Relaxed structures: amorphous SiO2/HfO2 with an oxide layer of 75% Te and 25% Al

Each slab has the added oxide between SiO2 below and HfO2 above. Learned potentials melted, quenched and relaxed it. DFT then relaxed only its middle, for up to 12 steps.

A slab (Al2Hf24O111Si24Te6), relaxed in r2SCAN:
167
Lattice="10.5 0 0 0 10.5 0 0 0 30" pbc="T T F"
O 3.506 0.895 5.387
O 6.03 0.002 5.514
O 0.724 1.404 5.537
O 8.492 1.073 5.615
O 3.828 8.836 5.826
Si 4.524 10.298 6.05
Si 2.151 1.126 6.27
Si 9.848 1.529 6.394
O 7.426 4.479 6.443
O 1.508 7.546 6.387
Si 7.138 0.727 6.46
O 4.62 3.964 6.499
O 1.972 4.996 6.596
O 9.909 5.659 6.677
O 9.697 3.078 6.801
Si 2.565 8.672 6.87
O 6.497 2.115 7.03
O 1.912 10.171 6.991
Si 6.124 3.7 7.102
Si 8.919 4.444 7.149
Si 0.924 6.165 7.061
O 2.488 2.455 7.165
Si 3.104 3.962 7.166
O 7.571 10.186 7.643
O 4.598 0.019 7.688
O 9.974 0.565 7.707
O 3.237 8.404 8.344
Si 8.942 10.105 8.525
O 6.092 4.233 8.645
O 3.309 4.565 8.631
O 0.801 6.593 8.63
O 8.658 4.427 8.767
O 9.435 8.549 8.76
Si 4.135 9.627 8.973
Si 7.353 4.061 9.64
Si 10.414 7.543 9.605
O 2.307 2.625 9.918
O 5.303 8.928 9.863
O 3.353 0.158 9.956
O 8.752 0.257 9.979
O 7.538 2.537 10.114
Si 3.249 3.929 10.135
O 1.076 8.373 10.365
Si 2.329 1.195 10.66
O 0.885 0.455 10.762
O 4.691 3.473 10.804
O 9.432 6.946 10.783
Si 7.82 1.174 10.906
O 6.933 4.929 10.947
O 6.431 0.377 11.094
O 2.62 4.971 11.224
Si 6.013 9.32 11.273
Si 0.72 9.483 11.464
O 7.26 8.339 11.6
Si 5.75 4.229 11.832
Si 8.787 7.899 11.978
O 9.699 9.253 11.98
O 3.522 7.316 12.108
O 2.688 1.589 12.19
O 8.366 1.474 12.409
Si 3.307 5.746 12.479
O 4.953 9.466 12.515
O 4.82 5.193 12.689
O 6.495 3.218 12.84
O 1.699 9.408 12.752
Te 4.459 1.495 13.323
O 8.925 7.253 13.442
Si 7.426 2.099 13.608
Te 3.995 8.284 13.724
Te 1.292 0.595 13.841
O 2.53 5.789 13.884
O 6.324 1.113 14.268
O 5.454 7.385 14.287
O 3.203 0.45 14.428
O 3.971 2.939 14.374
O 0.636 2.471 14.7
O 8.38 2.711 14.738
O 0.127 5.745 14.79
Si 9.224 6.594 14.908
O 7.897 5.595 15.127
Si 1.706 5.826 15.325
O 0.822 10.126 15.362
Te 9.884 3.224 15.81
O 2.083 4.492 16.131
O 5.405 4.617 16.2
O 2.104 7.117 16.193
O 9.359 7.449 16.236
Te 6.432 6.169 16.275
Hf 3.791 3.347 16.355
O 7.31 8.864 16.623
Te 6.084 10.2 16.896
O 9.651 1.79 17.042
O 2.145 1.907 17.042
O 4.932 1.974 17.213
Hf 0.949 0.208 17.256
O 7.495 5.882 17.846
Al 2.115 7.576 17.938
O 2.175 9.391 18
Hf 8.983 7.674 18.201
O 9.96 9.533 18.247
O 7.038 0.644 18.288
O 4.907 9.407 18.266
O 3.647 3.982 18.485
O 0.487 6.95 18.549
O 0.175 3.871 18.67
O 3.722 7.064 18.694
O 7.274 3.305 18.808
Hf 1.965 2.784 18.908
Hf 5.408 2.313 19.131
Hf 9.105 2.444 19.077
O 7.144 8.297 19.072
O 0.617 1.246 19.188
Al 5.383 7.788 19.188
O 3.381 1.475 19.559
O 8.916 6.25 19.882
Hf 7.289 5.024 20.017
O 5.634 6.21 20.01
Hf 3.711 5.34 20.128
Hf 0.29 5.405 20.113
Hf 7.211 10.031 20.14
Hf 3.73 10.119 20.074
Hf 0.042 10.051 20.196
O 8.82 0.895 20.255
O 5.592 0.805 20.391
O 2.021 6.278 20.48
O 1.983 3.788 20.633
O 5.389 3.773 20.581
O 9.004 3.769 20.631
O 1.927 9.332 20.632
O 5.284 8.839 20.664
O 8.991 8.902 20.67
O 0.203 4.946 22.267
O 3.689 4.947 22.267
O 7.193 4.946 22.263
O 0.202 10.197 22.271
O 3.697 10.195 22.275
O 7.201 10.196 22.277
O 0.203 2.42 22.47
O 3.7 2.419 22.468
O 7.205 2.421 22.465
O 0.197 7.671 22.462
O 3.696 7.671 22.468
O 7.198 7.67 22.459
Hf 5.45 3.536 22.749
Hf 1.951 3.537 22.756
Hf 8.954 3.535 22.752
Hf 1.946 8.788 22.756
Hf 5.448 8.788 22.759
Hf 8.949 8.788 22.755
Hf 7.196 6.2 23.848
Hf 0.203 0.949 23.859
Hf 3.702 0.95 23.858
Hf 7.203 0.953 23.858
Hf 0.197 6.202 23.852
Hf 3.694 6.198 23.853
O 1.947 4.908 24.229
O 5.444 4.907 24.218
O 8.947 4.91 24.219
O 1.949 10.157 24.23
O 5.451 10.158 24.232
O 8.956 10.157 24.229
O 1.953 2.099 24.286
O 5.454 2.1 24.278
O 8.952 2.1 24.285
O 5.448 7.347 24.28
O 8.944 7.35 24.279
O 1.943 7.35 24.282

A slab (Al2Hf24O111Si24Te6), relaxed in r2SCAN:
167
Lattice="10.5 0 0 0 10.5 0 0 0 30" pbc="T T F"
O 4.682 3.587 5.482
O 3.889 1.062 5.567
O 7.399 4.626 5.594
O 5.248 6.187 5.56
O 4.439 8.883 5.657
O 2.062 2.992 5.919
O 0.279 1.008 5.999
Si 5.783 4.693 5.978
Si 3.622 2.554 6.205
O 9.86 3.636 6.17
O 9.553 6.292 6.329
O 8.658 9.953 6.255
Si 5.192 7.603 6.355
Si 4.602 10.347 6.364
O 6.201 0.14 6.531
Si 0.587 2.57 6.491
Si 8.778 4.847 6.495
O 6.732 8.081 6.632
O 0.325 8.695 6.766
Si 10.162 10.208 6.796
Si 7.301 9.563 7.034
Si 10.303 7.266 7.42
O 5.727 4.439 7.57
O 4.367 7.405 7.725
O 3.867 2.398 7.825
O 4.069 10.345 7.909
O 8.222 4.952 8.041
O 1.017 6.368 8.036
O 0.714 2.523 8.107
O 10.142 0.188 8.351
O 7.586 9.566 8.637
Si 6.739 4.906 8.728
O 9.318 7.638 8.664
Si 4.22 1.172 8.851
Si 10.347 1.604 9.118
Si 4.479 6.776 9.198
O 3.239 5.691 9.303
O 6.001 6.207 9.326
O 8.879 2.23 9.416
O 5.635 1.513 9.546
Si 1.675 6.131 9.532
Si 8.566 8.698 9.627
O 6.85 3.89 9.956
O 3.211 0.868 10.076
O 0.825 4.976 10.323
O 0.661 1.528 10.472
O 1.741 7.473 10.472
O 4.308 7.743 10.476
Si 8.056 3.025 10.552
O 9.561 9.581 10.601
O 7.659 7.92 10.75
O 6.214 9.985 10.932
Si 6.023 1.063 11.057
O 9.013 4.035 11.36
O 7.295 1.954 11.538
Si 3.008 7.838 11.49
Si 3.345 0.484 11.651
Si 0.019 4.572 11.681
Si 6.947 8.893 11.844
O 3.047 9.425 11.918
O 4.781 1.153 12.117
Si 0.803 1.711 12.055
Si 9.597 9.725 12.243
O 0.724 3.289 12.404
O 2.284 1.313 12.526
O 10.447 5.838 12.644
O 10.251 0.65 12.69
O 3.014 6.851 12.75
O 8.048 9.727 12.7
O 5.934 8.262 12.932
O 10.288 8.436 12.925
O 8.175 6.769 13.378
Si 9.806 7.011 13.569
Te 3.25 5.299 14.288
Te 7.622 4.029 14.369
O 9.255 3.335 14.463
Te 6.652 7.354 14.488
O 1.54 5.13 15.003
O 10.169 6.871 15.107
O 7.698 8.647 15.267
O 1.63 0.903 15.48
Te 5.136 1.784 15.523
O 3.399 6.735 15.502
O 6.732 2.832 15.587
Te 0.827 2.594 15.702
O 3.923 3.916 15.683
O 7.681 5.326 15.742
O 6.175 0.296 15.896
O 1.062 8.862 15.888
Hf 1.23 6.826 16.357
O 5.476 8.026 16.438
Te 2.367 9.896 16.667
O 9.977 2.093 16.88
Hf 6.94 9.337 17.092
O 4.644 2.127 17.334
O 1.861 2.856 17.373
Al 7.357 5.673 17.427
Al 3.498 3.703 17.477
Hf 4.275 6.917 17.501
O 2.628 8.133 17.684
O 5.662 5.295 17.82
O 2.829 5.379 17.822
O 7.781 7.369 17.794
O 8.461 10.195 18.015
O 0.454 6.406 18.105
O 1.468 0.092 18.277
O 5.455 10.165 18.509
O 8.505 5.018 18.575
Hf 0.277 1.964 18.73
O 4.043 3.508 19.221
O 5.073 7.276 19.308
Hf 5.179 1.726 19.428
O 8.848 2.089 19.372
Hf 1.445 5.396 19.592
Hf 8.654 7.171 19.613
O 0.492 3.658 19.657
Hf 5.155 5.132 19.93
O 10.051 8.698 19.9
Hf 8.546 10.406 19.933
O 6.466 3.385 20
Hf 8.383 3.887 20.141
O 7.33 8.681 20.13
Hf 1.411 9.502 20.079
Hf 5.15 9.105 20.18
O 3.168 8.749 20.323
O 0.102 0.673 20.407
O 3.745 0.881 20.418
O 6.74 0.761 20.508
O 3.28 5.808 20.503
O 7.093 5.924 20.517
O 10.257 6.087 20.538
O 1.639 4.761 22.124
O 5.138 4.761 22.124
O 8.633 4.763 22.127
O 1.649 10.011 22.121
O 5.15 10.011 22.125
O 8.645 10.013 22.121
O 1.642 2.04 22.314
O 5.143 2.039 22.321
O 8.642 2.043 22.318
O 1.643 7.29 22.318
O 5.145 7.29 22.32
O 8.644 7.291 22.319
Hf 3.392 0.926 22.604
Hf 6.893 0.926 22.607
Hf 10.392 0.928 22.6
Hf 3.393 6.177 22.605
Hf 6.892 6.176 22.608
Hf 10.392 6.177 22.607
Hf 1.639 3.512 23.707
Hf 5.139 3.514 23.71
Hf 8.639 3.513 23.711
Hf 1.646 8.764 23.706
Hf 5.147 8.764 23.711
Hf 8.646 8.764 23.708
O 3.387 2.369 24.13
O 6.891 2.366 24.135
O 10.392 2.365 24.131
O 3.388 4.811 24.082
O 6.883 4.808 24.085
O 10.385 4.808 24.081
O 3.395 7.62 24.13
O 6.897 7.616 24.136
O 10.396 7.618 24.134
O 3.397 10.062 24.082
O 6.898 10.06 24.083
O 10.395 10.06 24.073

A slab (Al2Hf24O111Si24Te6), relaxed in r2SCAN:
167
Lattice="10.5 0 0 0 10.5 0 0 0 30" pbc="T T F"
O 6.951 3.549 5.396
O 6.337 0.711 5.466
O 8.089 6.135 5.722
O 4.456 2.57 5.767
O 9.718 8.455 5.779
Si 6.037 2.273 5.908
O 7.079 8.586 5.948
O 1.895 8.942 5.93
O 0.237 0.528 6.073
Si 8.378 7.651 6.314
O 2.039 2.406 6.403
Si 7.242 4.876 6.369
Si 0.393 9.435 6.372
O 4.548 9.423 6.438
Si 6.135 9.835 6.388
O 3.613 6.975 6.458
O 5.799 5.492 6.762
Si 3.227 8.515 6.785
O 9.952 2.892 6.894
Si 0.662 1.818 6.979
Si 3.451 2.865 7.022
O 3.433 4.455 7.305
Si 4.321 5.8 7.328
O 6.229 2.314 7.505
O 8.01 4.345 7.713
O 8.595 7.397 7.901
O 6.647 10.227 7.885
O 0.296 9.447 7.985
Si 8.977 3.139 8.177
O 3.767 2.085 8.44
O 2.76 8.645 8.359
Si 6.831 1.205 8.506
O 0.946 1.65 8.59
O 8.358 1.677 8.608
O 4.397 6.359 8.825
Si 1.286 8.733 9.047
O 0.512 7.299 9.224
Si 9.371 7.303 9.296
O 9.938 3.56 9.439
Si 4.385 1.279 9.724
O 5.981 1.639 9.832
O 4.526 10.168 9.762
Si 0.616 2.553 9.932
O 8.892 8.729 9.902
O 8.851 6.065 10.199
Si 4.365 6.933 10.299
O 5.612 7.943 10.313
O 1.15 9.594 10.451
O 1.837 3.368 10.707
O 2.969 7.581 10.873
O 0.019 1.479 10.985
Si 5.371 9.41 10.958
O 3.51 1.53 11.052
O 6.903 9.935 11.241
Si 8.23 9.016 11.324
O 4.593 5.804 11.387
Si 0.306 10.494 11.527
O 6.978 4.93 11.743
Si 8.262 5.987 11.723
Si 2.959 2.839 11.816
O 7.938 7.584 12.018
O 9.419 9.843 12.079
O 4.391 3.548 12.231
Si 5.437 4.818 12.289
O 4.537 9.325 12.309
Te 2.761 8.259 12.708
O 1.208 0.151 12.859
O 9.298 5.542 12.851
O 1.333 6.98 13.064
O 2.15 2.546 13.216
O 3.882 7.195 13.835
O 5.554 5.244 13.859
Al 10.385 6.441 13.884
Si 1.748 1.146 14.01
O 6.547 7.76 14.12
O 3.248 0.555 14.443
Si 5.35 6.757 14.447
O 9.469 7.714 14.745
Te 8.072 8.931 14.795
O 0.451 5.248 15.094
O 0.845 1.114 15.299
Te 8.189 3.694 15.496
Te 2.244 4.929 15.515
O 5.522 10.242 15.713
Te 4.174 0.953 16.039
O 5.099 6.743 16.043
O 9.693 2.884 16.206
O 8.074 5.457 16.212
O 9.055 10.293 16.324
O 7.266 8.544 16.457
Al 10.151 1.204 16.65
O 2.208 3.333 16.574
O 7.012 2.871 16.694
O 2.38 6.172 16.869
Hf 5.116 8.503 16.91
O 3.375 10.028 17.026
Hf 8.014 9.826 18.096
O 0.883 1.079 18.184
Te 7.83 6.042 18.173
O 8.918 1.327 18.262
O 9.125 8.149 18.256
O 8.836 4.426 18.417
O 3.847 7.883 18.369
O 6.241 8.676 18.544
O 6.364 0.982 18.598
Hf 2.071 3.01 18.582
O 6.384 4.69 18.64
O 0.953 4.746 18.662
Hf 7.417 2.759 18.76
O 1.283 8.21 18.77
Hf 2.319 6.376 18.925
Hf 2.272 10 18.886
O 3.39 1.499 19.024
O 3.482 4.354 19.015
Hf 10.052 1.162 20.045
O 8.94 6.339 19.993
Hf 10.11 8.124 19.987
O 8.968 9.923 20.004
Hf 5.049 0.945 20.128
Hf 10.077 4.618 20.108
Hf 5.025 8.149 20.134
Hf 5.04 4.865 20.164
O 3.716 9.794 20.204
O 8.838 2.836 20.328
O 0.976 2.823 20.43
O 3.715 6.46 20.397
O 5.943 2.879 20.454
O 0.982 10.096 20.513
O 0.917 6.396 20.576
O 6.225 6.488 20.585
O 6.168 9.87 20.712
O 5.015 1.166 22.236
O 10.266 1.165 22.229
O 5.015 4.665 22.236
O 10.266 4.666 22.23
O 5.016 8.165 22.235
O 10.267 8.165 22.231
O 2.293 1.16 22.431
O 7.541 1.161 22.431
O 2.293 4.661 22.429
O 7.542 4.661 22.43
O 2.295 8.161 22.427
O 7.544 8.16 22.431
Hf 1.181 2.91 22.714
Hf 6.429 2.911 22.72
Hf 1.181 6.41 22.713
Hf 6.43 6.41 22.72
Hf 1.181 9.91 22.715
Hf 6.431 9.909 22.72
Hf 3.766 1.159 23.82
Hf 9.018 1.16 23.815
Hf 3.765 4.66 23.82
Hf 9.017 4.66 23.816
Hf 3.766 8.159 23.818
Hf 9.018 8.159 23.817
O 2.621 2.911 24.242
O 5.062 2.912 24.194
O 7.873 2.911 24.242
O 10.313 2.912 24.186
O 2.62 6.41 24.241
O 5.061 6.413 24.193
O 7.872 6.41 24.244
O 10.314 6.413 24.188
O 2.621 9.91 24.242
O 5.062 9.912 24.192
O 7.873 9.91 24.243
O 10.313 9.914 24.187

A slab (Al2Hf24O111Si24Te6), relaxed in r2SCAN:
167
Lattice="10.5 0 0 0 10.5 0 0 0 30" pbc="T T F"
O 7.549 8.555 5.421
O 9.002 6.321 5.602
O 10.416 8.448 5.557
O 5.518 10.246 5.765
O 6.22 2.295 5.952
Si 8.935 7.883 5.962
O 3.552 1.296 6.062
O 8.865 1.651 6.145
O 2.024 6.709 6.214
O 2.268 9.375 6.174
O 0.997 1.225 6.291
Si 5.123 1.172 6.442
O 8.237 4.099 6.412
O 0.493 4.634 6.36
Si 1.264 8.144 6.461
Si 6.49 9.203 6.5
Si 9.44 5.14 6.63
Si 2.34 0.419 6.696
Si 7.66 2.62 6.664
Si 10.136 1.412 7.115
Si 1.809 5.321 7.081
O 3.163 4.462 7.383
O 5.609 8.139 7.355
O 7.305 10.165 7.548
O 8.773 8.165 7.57
O 9.89 0.076 7.994
O 0.75 8.021 8.01
O 5.156 1.197 8.08
O 10.246 2.674 8.144
O 9.471 5.821 8.108
O 2.434 0.303 8.306
O 7.465 2.416 8.268
Si 8.641 9.618 8.272
O 1.423 5.681 8.634
O 5.323 3.706 8.78
Si 4.047 4.688 8.775
O 4.529 6.225 8.786
Si 0.167 6.698 8.806
Si 5.025 7.752 8.831
Si 6.013 2.256 8.977
O 3.753 8.69 9.247
Si 3.024 10.09 9.612
Si 10.139 2.631 9.814
O 8.155 9.493 9.812
O 6.196 7.793 9.917
O 3.906 0.763 10.316
O 3.495 4.46 10.318
O 10.389 1.089 10.393
O 8.741 3.127 10.406
O 0.854 3.514 10.438
O 10.469 6.966 10.371
O 6.246 1.9 10.565
O 1.949 9.702 10.726
Si 7.012 8.871 10.815
Si 5.164 0.846 11.303
O 5.9 9.956 11.271
O 9.79 9.079 11.58
Si 9.865 0.197 11.678
Al 7.875 2.37 11.683
Te 3.757 5.585 11.923
Si 10.44 7.634 11.852
O 8.46 0.79 12.111
Te 1.72 2.774 12.063
O 7.466 8.209 12.17
Si 1.797 9.63 12.348
O 1.376 8.06 12.56
O 0.65 0.247 12.726
O 4.768 1.514 12.677
O 2.345 4.514 12.677
O 5.198 4.818 12.692
O 9.763 6.569 12.848
O 0.029 2.98 12.917
O 7.336 3.155 13.046
O 3.095 10.107 13.136
Al 6.72 7.887 13.688
Si 3.702 0.977 13.829
O 4.967 7.838 13.758
O 7.347 6.231 13.921
O 2.563 2.157 13.961
Si 8.955 6.168 14.203
Si 10.229 3.441 14.484
Hf 6.482 4.149 14.494
O 9.031 4.574 14.546
O 3.506 5.901 14.919
O 0.976 4.279 14.97
O 4.52 0.581 15.11
O 4.718 3.416 15.084
O 7.171 8.625 15.232
O 9.818 2.23 15.423
O 9.472 7.14 15.405
Hf 2.821 4.023 15.499
Te 4.579 7.348 15.586
O 6.979 2.419 15.816
O 3.136 8.51 15.966
O 6.712 5.079 16.33
Te 8.804 8.812 16.257
Hf 5.149 1.856 16.525
O 2.904 2.117 16.645
Te 1.531 7.49 16.911
Hf 8.575 2.223 17.024
O 0.452 9.008 17.006
O 2.336 4.824 17.211
O 5.557 0.381 17.693
O 8.93 0.484 17.776
Te 1.81 1.182 17.888
O 8.348 8.001 17.899
O 4.791 3.418 18.045
O 9.923 3.428 18.12
O 4.893 6.475 18.092
Hf 6.18 4.954 18.18
O 0.115 6.42 18.182
O 7.382 3.004 18.551
Hf 1.034 4.644 18.649
O 2.411 7.705 18.575
O 3.063 0.169 18.713
O 1.967 2.684 19.141
O 7.762 5.467 19.387
Hf 9.195 6.901 19.503
Hf 5.091 10.413 19.521
Hf 3.8 6.834 19.709
Hf 8.893 10.386 19.744
Hf 3.807 3.447 19.844
O 7.041 10.142 19.755
Hf 8.764 3.549 19.852
O 2.502 5.129 19.911
O 9.87 8.667 20.226
O 9.664 1.708 20.262
O 4.844 1.755 20.327
O 5.012 5.056 20.263
O 10.136 5.085 20.277
O 4.746 8.546 20.255
O 3.58 3.409 21.948
O 8.832 3.413 21.938
O 3.582 6.906 21.948
O 8.833 6.905 21.938
O 3.585 10.406 21.946
O 8.836 10.405 21.938
O 0.86 3.401 22.14
O 6.107 3.405 22.143
O 0.86 6.901 22.142
O 6.109 6.904 22.144
O 0.863 10.402 22.137
O 6.11 10.404 22.139
Hf 4.997 1.653 22.432
Hf 10.25 1.65 22.422
Hf 4.995 5.155 22.433
Hf 10.247 5.151 22.425
Hf 4.998 8.655 22.431
Hf 10.25 8.65 22.423
Hf 2.331 3.4 23.532
Hf 7.585 3.404 23.526
Hf 2.332 6.9 23.532
Hf 7.586 6.902 23.527
Hf 2.333 10.4 23.529
Hf 7.586 10.402 23.524
O 3.628 1.654 23.903
O 8.88 1.656 23.892
O 3.626 5.155 23.906
O 8.879 5.156 23.899
O 3.628 8.653 23.903
O 8.88 8.653 23.894
O 1.186 1.649 23.953
O 6.441 1.653 23.953
O 1.185 5.149 23.955
O 6.438 5.154 23.956
O 1.186 8.652 23.954
O 6.44 8.655 23.954

A slab (Al2Hf24O111Si24Te6), relaxed in r2SCAN:
167
Lattice="10.5 0 0 0 10.5 0 0 0 30" pbc="T T F"
O 5.884 4.93 5.373
O 6.747 2.186 5.46
O 7.482 9.965 5.526
O 4.007 6.961 5.658
O 6.456 7.503 5.671
O 4.28 2.982 5.822
O 2.395 1.121 5.942
O 2.08 8.963 5.866
Si 5.82 3.424 6.029
O 1.711 3.65 6.026
O 1.597 6.34 5.995
Si 5.43 6.338 6.101
Si 7.099 0.85 6.326
Si 2.645 7.499 6.347
Si 7.484 8.54 6.338
O 9.919 5.189 6.445
O 8.898 7.745 6.384
Si 2.865 2.581 6.463
Si 1.023 4.974 6.637
Si 1.762 10.338 6.696
O 0.201 0.15 7.026
O 5.765 0.5 7.226
O 8.332 1.097 7.346
Si 9.241 6.435 7.274
O 6.34 3.605 7.57
O 5.428 6.012 7.716
O 7.07 8.876 7.886
O 7.943 5.783 7.966
O 2.886 7.628 7.952
O 3.097 2.569 8.062
O 2.472 10.2 8.14
Si 9.657 0.679 8.156
O 1.308 4.886 8.239
Si 6.574 5.019 8.353
O 10.321 6.966 8.396
Si 6.027 9.979 8.476
Si 3.154 8.936 8.874
O 10.076 2.051 8.951
O 4.735 9.194 9.004
Si 0.519 5.817 9.307
O 9.507 10.035 9.318
O 6.754 0.357 9.584
Si 3.121 2.843 9.683
O 6.584 4.653 9.916
O 9.747 5.123 10.048
O 3.85 4.254 10.121
O 1.619 3.032 10.248
O 2.434 8.651 10.246
Si 0.221 2.297 10.427
O 1.53 6.241 10.465
O 3.745 1.605 10.558
Si 9.756 10.167 10.928
Si 6.89 0.713 11.132
O 0.322 0.864 11.133
O 7.085 2.319 11.274
Si 6.769 3.9 11.35
O 9.88 3.098 11.543
Si 9.549 4.667 11.591
Si 4.156 4.951 11.579
O 4.741 6.524 11.638
O 0.166 8.996 11.59
O 8.28 10.447 11.626
Si 1.829 8.92 11.707
O 5.516 0.162 11.805
Si 3.938 0.811 12.017
O 7.993 4.74 12.048
Si 1.552 6.088 12.087
O 5.396 4.097 12.184
O 2.754 10.15 12.196
O 2.761 5.042 12.412
O 0.08 5.521 12.51
O 1.947 7.568 12.635
Te 6.032 7.395 12.798
O 4.007 1.565 13.388
O 4.894 8.629 13.656
O 6.224 6.144 14.127
Te 5.6 10.337 14.666
O 3.381 4.075 15.18
O 1.103 5.821 15.255
Te 3.015 6.216 15.505
O 6.892 9.298 15.523
Te 2.572 2.473 15.65
Al 6.306 6.016 15.927
O 2.356 8.019 16.009
O 0.82 3.1 16.078
O 4.51 10.13 16.126
O 6.459 4.316 16.337
Te 0.555 8.428 16.431
O 4.892 6.93 16.466
O 7.446 7.045 16.75
Hf 0.512 4.871 16.945
O 2.572 5.637 17.311
Hf 5.809 8.668 17.32
O 3.114 2.505 17.438
O 9.081 4.78 17.444
O 10.398 6.924 17.468
Te 7.382 3.445 17.729
O 1.098 9.612 17.694
Hf 8.411 6.583 18.476
O 6.662 10.372 18.457
O 4.292 8.849 18.569
O 5.861 2.728 18.719
O 1.191 4.285 18.91
O 7.106 4.915 18.962
O 6.79 7.891 19.045
O 1.364 0.944 19.246
O 1.811 7.691 19.338
Hf 2.646 2.476 19.367
Hf 2.666 5.836 19.369
O 9.197 8.347 19.378
Hf 2.626 9.66 19.43
Al 7.774 9.432 19.579
O 4.511 6.295 19.694
O 3.955 0.996 19.788
Hf 5.919 1.05 20.047
O 9.403 2.794 20.142
O 3.667 4.052 20.124
O 8.681 0.288 20.159
O 9.514 5.982 20.165
Hf 5.638 4.487 20.489
Hf 10.374 1.042 20.613
Hf 10.474 4.284 20.649
Hf 0.216 7.717 20.575
Hf 5.242 7.965 20.586
O 3.649 9.061 20.988
O 0.955 9.604 20.983
O 6.526 9.628 20.969
O 1.361 2.703 21.101
O 6.472 2.689 21.112
O 1.43 5.972 21.084
O 6.476 6.18 21.179
O 0.089 0.874 22.725
O 5.341 0.872 22.727
O 0.086 4.362 22.735
O 5.337 4.361 22.729
O 0.088 7.861 22.724
O 5.339 7.862 22.722
O 2.614 0.865 22.916
O 7.864 0.868 22.923
O 2.61 4.361 22.929
O 7.861 4.365 22.932
O 2.61 7.859 22.913
O 7.861 7.866 22.92
Hf 1.494 2.612 23.215
Hf 6.746 2.616 23.217
Hf 1.494 6.109 23.214
Hf 6.746 6.114 23.211
Hf 1.498 9.612 23.202
Hf 6.749 9.616 23.21
Hf 4.08 0.862 24.306
Hf 9.333 0.866 24.309
Hf 4.081 4.36 24.311
Hf 9.33 4.364 24.318
Hf 4.079 7.859 24.301
Hf 9.33 7.865 24.307
O 0.122 2.611 24.688
O 2.93 2.607 24.741
O 5.37 2.614 24.686
O 8.182 2.614 24.745
O 0.12 6.117 24.685
O 2.932 6.115 24.737
O 5.37 6.113 24.678
O 8.18 6.12 24.739
O 0.122 9.616 24.669
O 2.931 9.61 24.727
O 5.37 9.613 24.674
O 8.183 9.615 24.738
